Relaxed structures from a DFT study of MoO2Cl2 adsorbed on Mo(110) precovered with 5.3 Cl per nm²

They can include metastable forms and reference structures, such as a clean host or a free molecule. Learned potentials proposed many of the starting structures, and made any amorphous part.

A slab (Cl8Mo65O2), relaxed in rev-vdW-DF2 with the first 32 atoms held:
75
Lattice="10.9074 0 0 -3.6358 10.2836 0 0 0 22.5" pbc="T T F"
Mo 0 0 6
Mo 2.727 0 6
Mo 5.454 0 6
Mo 8.181 0 6
Mo -0.909 2.571 6
Mo 1.818 2.571 6
Mo 4.545 2.571 6
Mo 7.272 2.571 6
Mo -1.818 5.142 6
Mo 0.909 5.142 6
Mo 3.636 5.142 6
Mo 6.363 5.142 6
Mo -2.727 7.713 6
Mo 0 7.713 6
Mo 2.727 7.713 6
Mo 5.454 7.713 6
Mo 0.909 1.285 8.226
Mo 3.636 1.285 8.226
Mo 6.363 1.285 8.226
Mo 9.089 1.285 8.226
Mo 0 3.856 8.226
Mo 2.727 3.856 8.226
Mo 5.454 3.856 8.226
Mo 8.181 3.856 8.226
Mo -0.909 6.427 8.226
Mo 1.818 6.427 8.226
Mo 4.545 6.427 8.226
Mo 7.272 6.427 8.226
Mo -1.818 8.998 8.226
Mo 0.909 8.998 8.226
Mo 3.636 8.998 8.226
Mo 6.363 8.998 8.226
Mo 5.488 0.021 10.411
Mo 10.895 0.002 10.437
Mo 3.629 5.146 10.45
Mo 9.095 5.112 10.432
Mo -0.03 7.691 10.377
Mo 2.697 0.013 10.453
Mo -0.906 2.587 10.514
Mo 1.799 2.583 10.465
Mo 4.541 2.574 10.482
Mo 7.27 2.571 10.461
Mo 0.929 5.132 10.52
Mo 6.38 5.142 10.451
Mo 2.727 7.71 10.466
Mo 5.445 7.723 10.497
Mo 8.171 7.721 10.488
Mo 4.542 10.281 10.492
Mo 0.837 8.925 12.45
Mo 9.104 1.205 12.578
Mo 3.667 1.281 12.574
Mo 5.481 3.836 12.588
Mo 7.356 6.358 12.573
Mo -0.878 6.514 12.642
Mo 4.539 6.465 12.595
Mo -1.829 9.052 12.64
Mo 0.919 1.275 12.687
Mo 6.318 1.284 12.737
Mo -0.001 3.927 12.67
Mo 8.091 3.884 12.685
Mo 6.345 9.075 12.728
Mo 2.743 3.893 12.758
Mo 1.999 6.38 12.839
Mo 3.546 9.04 12.764
O -0.435 8.181 13.925
Cl 6.134 7.131 14.51
Cl 7.932 2.07 14.575
Cl 1.259 2.938 14.581
Cl -1.334 4.946 14.579
Cl 4.339 4.247 14.707
Mo 1.647 8.586 14.67
Cl -3.034 9.908 14.656
O 1.686 6.729 14.753
Cl 4.63 0.805 14.926
Cl 3.859 9.103 15.319

A slab (Cl8Mo65O2), relaxed in rev-vdW-DF2 with the first 32 atoms held:
75
Lattice="10.9074 0 0 -3.6358 10.2836 0 0 0 22.5" pbc="T T F"
Mo 0 0 6
Mo 2.727 0 6
Mo 5.454 0 6
Mo 8.181 0 6
Mo -0.909 2.571 6
Mo 1.818 2.571 6
Mo 4.545 2.571 6
Mo 7.272 2.571 6
Mo -1.818 5.142 6
Mo 0.909 5.142 6
Mo 3.636 5.142 6
Mo 6.363 5.142 6
Mo -2.727 7.713 6
Mo 0 7.713 6
Mo 2.727 7.713 6
Mo 5.454 7.713 6
Mo 0.909 1.285 8.226
Mo 3.636 1.285 8.226
Mo 6.363 1.285 8.226
Mo 9.089 1.285 8.226
Mo 0 3.856 8.226
Mo 2.727 3.856 8.226
Mo 5.454 3.856 8.226
Mo 8.181 3.856 8.226
Mo -0.909 6.427 8.226
Mo 1.818 6.427 8.226
Mo 4.545 6.427 8.226
Mo 7.272 6.427 8.226
Mo -1.818 8.998 8.226
Mo 0.909 8.998 8.226
Mo 3.636 8.998 8.226
Mo 6.363 8.998 8.226
Mo 2.737 0.02 10.446
Mo 1.789 2.591 10.43
Mo 7.284 2.566 10.43
Mo -1.812 5.146 10.418
Mo 5.445 0.014 10.453
Mo 4.534 2.577 10.482
Mo 9.993 2.575 10.473
Mo 0.909 5.145 10.485
Mo 3.641 5.141 10.461
Mo 6.359 5.13 10.452
Mo 0.004 7.705 10.471
Mo 2.706 7.716 10.452
Mo 5.445 7.714 10.491
Mo 8.172 7.718 10.489
Mo -3.632 10.278 10.486
Mo 4.538 10.281 10.483
Mo 9.056 1.312 12.531
Mo 5.467 3.817 12.534
Mo -0.038 3.885 12.549
Mo 3.532 1.324 12.552
Mo 7.314 6.31 12.552
Mo 1.899 6.433 12.561
Mo -1.809 9.016 12.591
Mo 3.592 9.044 12.616
Mo 0.918 1.295 12.749
Mo 6.313 1.306 12.724
Mo 2.692 3.839 12.742
Mo 8.176 3.894 12.699
Mo 4.504 6.501 12.697
Mo 0.911 9.015 12.735
Mo -0.954 6.502 12.805
Mo 6.288 9.02 12.899
O 6.159 7.187 13.968
O -3.02 9.944 14.02
Cl 4.702 0.541 14.577
Cl 7.915 2.185 14.571
Cl 1.048 3.126 14.639
Cl 4.323 4.618 14.566
Cl 0.791 7.202 14.577
Mo 8.031 7.894 14.565
Cl 4.573 9.296 14.835
Cl 8.513 5.462 14.911
Cl -1.698 8.464 16.468

A slab (Cl8Mo65O2), relaxed in rev-vdW-DF2 with the first 32 atoms held:
75
Lattice="10.9074 0 0 -3.6358 10.2836 0 0 0 22.5" pbc="T T F"
Mo 0 0 6
Mo 2.727 0 6
Mo 5.454 0 6
Mo 8.181 0 6
Mo -0.909 2.571 6
Mo 1.818 2.571 6
Mo 4.545 2.571 6
Mo 7.272 2.571 6
Mo -1.818 5.142 6
Mo 0.909 5.142 6
Mo 3.636 5.142 6
Mo 6.363 5.142 6
Mo -2.727 7.713 6
Mo 0 7.713 6
Mo 2.727 7.713 6
Mo 5.454 7.713 6
Mo 0.909 1.285 8.226
Mo 3.636 1.285 8.226
Mo 6.363 1.285 8.226
Mo 9.089 1.285 8.226
Mo 0 3.856 8.226
Mo 2.727 3.856 8.226
Mo 5.454 3.856 8.226
Mo 8.181 3.856 8.226
Mo -0.909 6.427 8.226
Mo 1.818 6.427 8.226
Mo 4.545 6.427 8.226
Mo 7.272 6.427 8.226
Mo -1.818 8.998 8.226
Mo 0.909 8.998 8.226
Mo 3.636 8.998 8.226
Mo 6.363 8.998 8.226
Mo 0 0.001 10.443
Mo 1.83 2.571 10.449
Mo -1.791 5.127 10.448
Mo 0.873 5.144 10.433
Mo 3.627 5.144 10.378
Mo 2.728 7.717 10.449
Mo 2.735 0.018 10.473
Mo 8.186 0.008 10.455
Mo 4.558 2.558 10.503
Mo 7.273 2.579 10.459
Mo 9.995 2.56 10.475
Mo 6.37 5.138 10.478
Mo -2.717 7.701 10.483
Mo -0.016 7.71 10.464
Mo 5.436 7.71 10.47
Mo 1.821 10.283 10.503
Mo 0.007 3.866 12.513
Mo 1.892 6.356 12.521
Mo 7.37 6.378 12.541
Mo 9.028 1.296 12.583
Mo 2.741 3.876 12.636
Mo 5.353 3.943 12.582
Mo -1.865 8.992 12.625
Mo 0.918 1.206 12.694
Mo 3.583 1.265 12.666
Mo 6.448 1.284 12.719
Mo 8.222 3.869 12.723
Mo 4.552 6.412 12.722
Mo 0.856 8.97 12.659
Mo 3.659 9.025 12.694
Mo 6.333 8.985 12.691
Mo -0.888 6.508 12.952
O 0.927 7.288 14.083
Cl 6.132 7.162 14.524
Cl 4.857 0.35 14.568
Cl 10.212 0.483 14.578
Cl 2.255 2.378 14.574
Cl 6.579 3.202 14.575
Cl -1.039 4.569 14.636
Mo 2.823 7.268 14.726
O 3.598 8.91 14.725
Cl -1.7 8.045 14.861
Cl 3.249 5.67 16.3

A slab (Cl8Mo65O2), relaxed in rev-vdW-DF2 with the first 32 atoms held:
75
Lattice="10.9074 0 0 -3.6358 10.2836 0 0 0 22.5" pbc="T T F"
Mo 0 0 6
Mo 2.727 0 6
Mo 5.454 0 6
Mo 8.181 0 6
Mo -0.909 2.571 6
Mo 1.818 2.571 6
Mo 4.545 2.571 6
Mo 7.272 2.571 6
Mo -1.818 5.142 6
Mo 0.909 5.142 6
Mo 3.636 5.142 6
Mo 6.363 5.142 6
Mo -2.727 7.713 6
Mo 0 7.713 6
Mo 2.727 7.713 6
Mo 5.454 7.713 6
Mo 0.909 1.285 8.226
Mo 3.636 1.285 8.226
Mo 6.363 1.285 8.226
Mo 9.089 1.285 8.226
Mo 0 3.856 8.226
Mo 2.727 3.856 8.226
Mo 5.454 3.856 8.226
Mo 8.181 3.856 8.226
Mo -0.909 6.427 8.226
Mo 1.818 6.427 8.226
Mo 4.545 6.427 8.226
Mo 7.272 6.427 8.226
Mo -1.818 8.998 8.226
Mo 0.909 8.998 8.226
Mo 3.636 8.998 8.226
Mo 6.363 8.998 8.226
Mo 9.995 2.562 10.428
Mo 3.657 5.146 10.435
Mo 6.381 5.142 10.445
Mo -0.018 7.714 10.447
Mo 2.721 7.703 10.43
Mo 5.471 0.012 10.453
Mo 8.162 0.014 10.463
Mo 1.826 2.575 10.456
Mo 4.535 2.58 10.503
Mo 7.271 2.558 10.517
Mo 0.906 5.119 10.455
Mo 9.07 5.147 10.465
Mo -2.721 7.72 10.481
Mo 5.456 7.706 10.465
Mo -0.919 10.273 10.452
Mo 7.273 10.262 10.458
Mo 0.845 1.354 12.544
Mo 6.32 9.005 12.497
Mo 6.344 1.232 12.645
Mo 8.28 3.799 12.585
Mo 1.896 6.436 12.563
Mo 4.617 6.366 12.59
Mo -0.836 6.518 12.593
Mo 0.865 8.967 12.566
Mo 3.655 1.179 12.677
Mo -0.03 3.942 12.7
Mo 2.721 3.921 12.734
Mo 5.436 3.952 12.694
Mo 7.263 6.457 12.719
Mo 3.554 8.946 12.683
Mo 9.122 1.321 12.805
Mo -1.826 9.066 12.925
O 2.127 0.723 14.083
Cl 5.062 2.176 14.543
Cl 7.507 0.203 14.588
Cl 7.204 4.71 14.592
Cl 3.356 7.136 14.566
Cl -0.287 8.056 14.631
Cl 7.321 8.213 14.604
Mo 1.424 2.626 14.65
O 2.791 3.87 14.727
Cl 10.283 1.262 15.146
Cl -0.138 4.432 15.153

A slab (Cl8Mo65O2), relaxed in rev-vdW-DF2 with the first 32 atoms held:
75
Lattice="10.9074 0 0 -3.6358 10.2836 0 0 0 22.5" pbc="T T F"
Mo 0 0 6
Mo 2.727 0 6
Mo 5.454 0 6
Mo 8.181 0 6
Mo -0.909 2.571 6
Mo 1.818 2.571 6
Mo 4.545 2.571 6
Mo 7.272 2.571 6
Mo -1.818 5.142 6
Mo 0.909 5.142 6
Mo 3.636 5.142 6
Mo 6.363 5.142 6
Mo -2.727 7.713 6
Mo 0 7.713 6
Mo 2.727 7.713 6
Mo 5.454 7.713 6
Mo 0.909 1.285 8.226
Mo 3.636 1.285 8.226
Mo 6.363 1.285 8.226
Mo 9.089 1.285 8.226
Mo 0 3.856 8.226
Mo 2.727 3.856 8.226
Mo 5.454 3.856 8.226
Mo 8.181 3.856 8.226
Mo -0.909 6.427 8.226
Mo 1.818 6.427 8.226
Mo 4.545 6.427 8.226
Mo 7.272 6.427 8.226
Mo -1.818 8.998 8.226
Mo 0.909 8.998 8.226
Mo 3.636 8.998 8.226
Mo 6.363 8.998 8.226
Mo 2.733 0.022 10.433
Mo 10.892 0.01 10.42
Mo 9.992 2.554 10.433
Mo 6.35 5.13 10.423
Mo 5.463 7.725 10.428
Mo 4.568 10.255 10.412
Mo 1.809 2.586 10.468
Mo 4.517 2.586 10.539
Mo 7.254 2.57 10.465
Mo 0.912 5.139 10.498
Mo 3.646 5.144 10.476
Mo 9.085 5.126 10.489
Mo -2.727 7.714 10.456
Mo 0.024 7.701 10.517
Mo 2.735 7.721 10.453
Mo 1.815 10.282 10.465
Mo 6.454 1.187 12.526
Mo -1.828 9.047 12.505
Mo 0.899 1.296 12.627
Mo 9.069 1.321 12.602
Mo 8.084 3.905 12.634
Mo 4.566 6.415 12.57
Mo 7.321 6.46 12.648
Mo 3.601 8.926 12.628
Mo 3.693 1.243 12.731
Mo -0.083 3.806 12.672
Mo 2.629 3.86 12.699
Mo 5.525 3.867 12.739
Mo 1.887 6.413 12.665
Mo 0.783 9.03 12.748
Mo -0.92 6.438 12.766
Mo 6.212 9.015 12.753
O -3.107 9.877 13.906
O -0.807 8.119 14.03
Cl 5.437 1.994 14.56
Cl 2.244 2.139 14.607
Cl 9.189 2.857 14.608
Cl 4.221 4.989 14.581
Cl 0.454 5.411 14.579
Mo 8.053 7.91 14.588
Cl 2.222 8.3 14.633
Cl 5.758 8.416 15.233
Cl 8.388 6.383 16.282

A slab (Cl8Mo65O2), relaxed in rev-vdW-DF2 with the first 32 atoms held:
75
Lattice="10.9074 0 0 -3.6358 10.2836 0 0 0 27.5" pbc="T T F"
Mo 0 0 6
Mo 2.727 0 6
Mo 5.454 0 6
Mo 8.181 0 6
Mo -0.909 2.571 6
Mo 1.818 2.571 6
Mo 4.545 2.571 6
Mo 7.272 2.571 6
Mo -1.818 5.142 6
Mo 0.909 5.142 6
Mo 3.636 5.142 6
Mo 6.363 5.142 6
Mo -2.727 7.713 6
Mo 0 7.713 6
Mo 2.727 7.713 6
Mo 5.454 7.713 6
Mo 0.909 1.285 8.226
Mo 3.636 1.285 8.226
Mo 6.363 1.285 8.226
Mo 9.089 1.285 8.226
Mo 0 3.856 8.226
Mo 2.727 3.856 8.226
Mo 5.454 3.856 8.226
Mo 8.181 3.856 8.226
Mo -0.909 6.427 8.226
Mo 1.818 6.427 8.226
Mo 4.545 6.427 8.226
Mo 7.272 6.427 8.226
Mo -1.818 8.998 8.226
Mo 0.909 8.998 8.226
Mo 3.636 8.998 8.226
Mo 6.363 8.998 8.226
Mo 7.292 2.588 10.441
Mo 2.712 7.705 10.45
Mo 5.472 7.73 10.444
Mo 8.178 0.007 10.466
Mo -0.9 2.574 10.466
Mo 1.821 2.559 10.472
Mo 4.533 2.562 10.452
Mo 0.919 5.121 10.488
Mo 3.644 5.135 10.468
Mo 6.361 5.148 10.467
Mo 9.086 5.136 10.459
Mo -2.717 7.716 10.466
Mo 0.002 7.7 10.473
Mo -0.898 10.263 10.488
Mo 1.827 10.276 10.474
Mo 7.27 10.278 10.459
Mo 0.986 1.25 12.634
Mo 3.627 1.321 12.62
Mo 6.337 1.284 12.606
Mo 8.997 1.283 12.624
Mo 5.496 3.841 12.602
Mo -0.091 3.938 12.644
Mo -0.832 6.395 12.635
Mo 4.514 6.432 12.601
Mo 7.18 6.429 12.621
Mo 1.812 6.466 12.619
Mo 3.67 8.979 12.595
Mo -1.91 9.079 12.649
Mo 2.825 3.801 12.713
Mo 8.268 3.781 12.655
Mo 1.011 8.942 12.726
Mo 6.441 8.921 12.652
Cl 1.127 2.929 14.542
Cl 5.108 9.827 14.54
Cl 4.928 0.522 14.577
Cl 6.967 4.714 14.55
Cl 3.122 5.648 14.569
Cl -0.702 8.063 14.554
O 9.036 2.393 16.161
Cl 0.483 0.301 16.99
Mo 10.026 2.039 17.496
O 0.043 3.412 17.846
Cl 8.739 1.513 19.277

A slab (Cl6Mo64), relaxed in rev-vdW-DF2 with the first 32 atoms held:
70
Lattice="10.9074 0 0 -3.6358 10.2836 0 0 0 22.5" pbc="T T F"
Mo 0 0 6
Mo 2.727 0 6
Mo 5.454 0 6
Mo 8.181 0 6
Mo -0.909 2.571 6
Mo 1.818 2.571 6
Mo 4.545 2.571 6
Mo 7.272 2.571 6
Mo -1.818 5.142 6
Mo 0.909 5.142 6
Mo 3.636 5.142 6
Mo 6.363 5.142 6
Mo -2.727 7.713 6
Mo 0 7.713 6
Mo 2.727 7.713 6
Mo 5.454 7.713 6
Mo 0.909 1.285 8.226
Mo 3.636 1.285 8.226
Mo 6.363 1.285 8.226
Mo 9.089 1.285 8.226
Mo 0 3.856 8.226
Mo 2.727 3.856 8.226
Mo 5.454 3.856 8.226
Mo 8.181 3.856 8.226
Mo -0.909 6.427 8.226
Mo 1.818 6.427 8.226
Mo 4.545 6.427 8.226
Mo 7.272 6.427 8.226
Mo -1.818 8.998 8.226
Mo 0.909 8.998 8.226
Mo 3.636 8.998 8.226
Mo 6.363 8.998 8.226
Mo 2.707 0 10.445
Mo 6.357 5.16 10.445
Mo 5.46 7.736 10.421
Mo 4.566 10.269 10.407
Mo 7.252 10.271 10.422
Mo 5.445 0.007 10.482
Mo 1.818 2.565 10.465
Mo 4.527 2.584 10.534
Mo 7.262 2.577 10.483
Mo 10.002 2.558 10.46
Mo -1.805 5.131 10.49
Mo 0.919 5.135 10.48
Mo 3.641 5.144 10.466
Mo -2.724 7.711 10.451
Mo 0.015 7.704 10.49
Mo 2.74 7.714 10.46
Mo 6.487 1.198 12.526
Mo 0.938 1.278 12.578
Mo 9.171 1.26 12.641
Mo 8.072 3.926 12.623
Mo 4.562 6.402 12.578
Mo 7.283 6.421 12.595
Mo -0.996 6.489 12.643
Mo 3.686 8.929 12.64
Mo -1.808 8.989 12.595
Mo 6.318 9.029 12.571
Mo 0.807 9.078 12.623
Mo -0.011 3.856 12.674
Mo 2.657 3.906 12.666
Mo 1.814 6.438 12.674
Mo 3.684 1.239 12.776
Mo 5.513 3.827 12.776
Cl 5.408 1.961 14.571
Cl 2.15 2.117 14.588
Cl 9.202 2.874 14.571
Cl 4.173 4.98 14.588
Cl 0.242 5.614 14.586
Cl 2.176 8.362 14.571
